Relaxed structures: Pna21 ZnCl2(010) on C2/m Ga2O3(100)

1 cell of ZnCl2(010) on 2 of Ga2O3(100), with [001] along [001]; the film is strained by −4.1% and −4.5% in the plane and +6.6% along its normal. The learned potential PET-MAD placed the film on the substrate, for up to three pairs of terminations. DFT then relaxed up to 6 Å on each side of the interface, with the rest of the substrate held and the rest of the film rigid, and the same atoms of each slab alone.

The interface (20 Cl, 32 Ga, 48 O and 10 Zn atoms), relaxed in r2SCAN+rVV10:
110
Lattice="0 5.807 0 -6.0793 0 0 0 0 57.6" pbc="T T F"
O -4.562 1.219 7.294
O -1.522 1.219 7.294
O -4.56 4.522 7.312
O -1.52 4.522 7.312
Ga -3.042 5.777 7.571
Ga -0.002 5.777 7.571
Ga -4.56 2.866 8.172
Ga -1.52 2.866 8.172
O -3.04 2.854 9.234
O 0 2.854 9.234
O -3.04 5.8 9.462
O 0 5.8 9.462
Ga -4.559 5.769 10.476
Ga -1.52 5.769 10.476
Ga -3.042 2.958 11.182
Ga -0.002 2.958 11.182
O -4.561 4.153 11.317
O -1.522 4.153 11.317
O -4.561 1.573 11.387
O -1.521 1.573 11.387
O -3.04 2.749 13.206
O 0 2.749 13.206
O -3.04 0.141 13.294
O 0 0.141 13.294
Ga -4.559 1.353 13.374
Ga -1.52 1.353 13.374
Ga -3.04 4.341 14.182
Ga 0 4.341 14.182
O -4.559 4.299 15.22
O -1.52 4.299 15.22
O -4.559 1.485 15.304
O -1.52 1.485 15.304
Ga -3.04 1.442 16.343
Ga 0 1.442 16.343
Ga -4.559 4.431 17.151
Ga -1.52 4.431 17.151
O -3.04 5.643 17.231
O 0 5.643 17.231
O -3.04 3.035 17.319
O 0 3.035 17.319
O -4.559 4.206 19.147
O -1.52 4.206 19.147
O -4.559 1.599 19.235
O -1.52 1.599 19.235
Ga -3.04 2.811 19.315
Ga 0 2.811 19.315
Ga -4.559 5.799 20.123
Ga -1.52 5.799 20.123
O -3.04 2.943 21.245
O 0 2.943 21.245
O -3.04 5.756 21.162
O 0 5.756 21.162
Ga -4.559 2.9 22.284
Ga -1.52 2.9 22.284
Ga -3.04 0.081 23.092
Ga 0 0.081 23.092
O -4.559 1.293 23.172
O -1.52 1.293 23.172
O -4.559 4.492 23.26
O -1.52 4.492 23.26
O -3.031 5.667 25.084
O -0.007 5.667 25.078
O -3.033 3.072 25.177
O -0.004 3.078 25.168
Ga -4.557 4.274 25.258
Ga -1.52 4.282 25.264
Ga -3.014 1.459 26.037
Ga -0.021 1.462 26.017
O -4.567 1.406 27.008
O -1.508 1.418 27.089
O -4.56 4.416 27.188
O -1.518 4.405 27.211
Ga -6.069 4.343 28.228
Ga -3.047 4.428 28.253
Ga -4.516 1.511 28.88
Ga -1.547 1.522 29.047
O -3.072 0.247 29.14
O -6.028 2.684 29.057
O -3.055 2.781 29.084
O -0.019 0.08 29.312
Zn -0.234 5.56 31.364
Cl -1.385 1.657 31.475
Cl -4.41 4.38 31.596
Cl -1.276 4.544 33.248
Cl -4.022 1.528 33.526
Zn -3.414 5.127 33.521
Zn -4.809 2.231 35.524
Cl -4.429 4.474 35.45
Cl -0.911 1.614 35.576
Cl -3.925 1.574 37.507
Zn -1.776 2.265 37.559
Cl -1.657 4.534 37.584
Cl -0.875 1.629 39.532
Cl -4.676 4.474 39.606
Zn -0.751 5.168 39.556
Cl -1.634 4.476 41.523
Cl -3.916 1.625 41.597
Zn -3.79 5.164 41.57
Cl -4.693 4.528 43.543
Cl -0.887 1.575 43.623
Zn -4.816 2.259 43.572
Cl -3.934 1.578 45.54
Zn -1.76 2.229 45.609
Cl -1.499 4.492 45.7
Cl -0.941 1.573 47.618
Cl -4.467 4.46 47.706
Zn -0.528 5.119 47.661
Zn -3.442 5.641 49.357
Cl -1.525 4.533 49.63
Cl -4.361 1.486 50.277

The strained slab of Pna21 ZnCl2(010) alone (20 Cl and 10 Zn atoms), relaxed in r2SCAN+rVV10:
30
Lattice="0 5.807 0 -6.0793 0 0 0 0 33.6" pbc="T T F"
Cl -1.321 1.5 7.092
Cl -4.554 4.542 7.73
Zn -0.388 5.655 8.002
Cl -3.984 1.586 9.74
Cl -1.415 4.473 9.654
Zn -3.557 5.134 9.698
Cl -4.528 4.502 11.66
Cl -0.893 1.592 11.826
Zn -4.799 2.243 11.75
Cl -3.928 1.588 13.739
Zn -1.779 2.28 13.79
Cl -1.66 4.548 13.815
Cl -0.878 1.643 15.764
Cl -4.679 4.488 15.838
Zn -0.753 5.183 15.787
Cl -3.919 1.639 17.828
Cl -1.637 4.49 17.754
Zn -3.793 5.178 17.802
Zn -4.819 2.273 19.803
Cl -4.695 4.542 19.775
Cl -0.89 1.589 19.855
Cl -3.937 1.592 21.771
Zn -1.763 2.243 21.84
Cl -1.501 4.506 21.932
Cl -0.943 1.587 23.849
Cl -4.469 4.474 23.937
Zn -0.53 5.133 23.893
Zn -3.444 5.655 25.589
Cl -1.527 4.547 25.862
Cl -4.364 1.5 26.508

The interface (20 Cl, 32 Ga, 48 O and 10 Zn atoms), relaxed in r2SCAN+rVV10:
110
Lattice="0 5.807 0 -6.0793 0 0 0 0 56" pbc="T T F"
O -4.562 1.219 6.609
O -1.522 1.219 6.609
O -4.56 4.522 6.628
O -1.52 4.522 6.628
Ga -3.042 5.777 6.886
Ga -0.002 5.777 6.886
Ga -4.56 2.866 7.487
Ga -1.52 2.866 7.487
O -3.04 2.854 8.549
O 0 2.854 8.549
O -3.04 5.8 8.777
O 0 5.8 8.777
Ga -4.559 5.769 9.791
Ga -1.52 5.769 9.791
Ga -3.042 2.958 10.497
Ga -0.002 2.958 10.497
O -4.561 4.153 10.632
O -1.522 4.153 10.632
O -4.561 1.573 10.702
O -1.521 1.573 10.702
O -3.04 2.749 12.521
O 0 2.749 12.521
O -3.04 0.141 12.609
O 0 0.141 12.609
Ga -4.559 1.353 12.689
Ga -1.52 1.353 12.689
Ga -3.04 4.341 13.497
Ga 0 4.341 13.497
O -4.559 4.299 14.535
O -1.52 4.299 14.535
O -4.559 1.485 14.619
O -1.52 1.485 14.619
Ga -3.04 1.442 15.658
Ga 0 1.442 15.658
Ga -4.559 4.431 16.466
Ga -1.52 4.431 16.466
O -3.04 5.643 16.546
O 0 5.643 16.546
O -3.04 3.035 16.634
O 0 3.035 16.634
O -4.559 4.206 18.462
O -1.52 4.206 18.462
O -4.559 1.599 18.55
O -1.52 1.599 18.55
Ga -3.04 2.811 18.63
Ga 0 2.811 18.63
Ga -4.559 5.799 19.438
Ga -1.52 5.799 19.438
O -3.04 5.756 20.477
O 0 5.756 20.477
O -3.04 2.943 20.561
O 0 2.943 20.561
Ga -4.559 2.9 21.599
Ga -1.52 2.9 21.599
Ga -3.04 0.081 22.407
Ga 0 0.081 22.407
O -4.559 1.293 22.487
O -1.52 1.293 22.487
O -4.559 4.492 22.575
O -1.52 4.492 22.575
O -3.028 5.665 24.407
O -0.01 5.66 24.398
O -3.03 3.078 24.469
O -0.009 3.068 24.452
Ga -4.562 4.264 24.57
Ga -1.515 4.276 24.579
Ga -3.013 1.469 25.334
Ga -0.034 1.462 25.321
O -4.57 1.454 26.292
O -1.517 1.457 26.4
O -1.497 4.343 26.54
O -4.567 4.364 26.502
Ga -3.044 4.325 27.551
Ga -6.058 4.384 27.58
Ga -4.534 1.413 28.154
O -3.084 0.144 28.428
O -6.076 0.253 28.37
Ga -1.578 1.4 28.368
O -3.076 2.688 28.398
O -5.968 2.797 28.624
Zn -5.875 2.822 30.712
Cl -1.641 1.611 30.806
Cl -5.195 4.939 30.94
Cl -4.6 2.064 32.54
Zn -4.318 5.654 32.902
Cl -2.205 4.824 32.998
Cl -1.478 2.031 34.927
Cl -5.201 4.934 34.857
Zn -1.287 5.571 34.922
Zn -2.37 2.676 36.902
Cl -2.247 4.945 36.874
Cl -4.52 1.992 36.953
Cl -1.479 1.991 38.867
Zn -5.409 2.683 38.919
Cl -5.29 4.951 38.944
Cl -4.508 2.046 40.893
Zn -4.384 5.586 40.916
Cl -2.23 4.891 40.967
Cl -5.267 4.893 42.883
Zn -1.344 5.581 42.931
Cl -1.47 2.042 42.957
Zn -2.439 2.659 44.908
Cl -2.231 4.931 44.901
Cl -4.582 1.964 45.046
Cl -1.556 1.995 46.898
Zn -5.465 2.663 47.047
Cl -5.178 4.915 46.987
Zn -3.686 5.704 48.491
Cl -4.582 1.907 48.99
Cl -1.999 4.798 49.359

The strained slab of Pna21 ZnCl2(010) alone (20 Cl and 10 Zn atoms), relaxed in r2SCAN+rVV10:
30
Lattice="0 5.807 0 -6.0793 0 0 0 0 32" pbc="T T F"
Cl -1.69 1.883 6.562
Cl -5.208 4.824 6.931
Zn -0.015 2.812 7.426
Cl -4.596 2.022 8.924
Zn -4.315 5.577 8.871
Cl -2.15 4.896 9.024
Cl -5.198 4.875 10.869
Cl -1.47 2.032 11.012
Zn -1.262 5.569 11.006
Cl -4.512 1.997 13.033
Zn -2.361 2.682 12.981
Cl -2.238 4.951 12.953
Cl -1.471 1.997 14.947
Zn -5.401 2.688 14.998
Cl -5.282 4.957 15.023
Cl -4.5 2.051 16.972
Cl -2.222 4.897 17.046
Zn -4.375 5.591 16.995
Cl -1.462 2.048 19.036
Cl -5.259 4.899 18.962
Zn -1.335 5.587 19.01
Zn -2.43 2.665 20.987
Cl -2.223 4.936 20.981
Cl -4.574 1.97 21.126
Cl -1.548 2.001 22.977
Zn -5.456 2.668 23.126
Cl -5.17 4.92 23.066
Zn -3.678 5.709 24.57
Cl -4.574 1.913 25.069
Cl -1.991 4.804 25.438
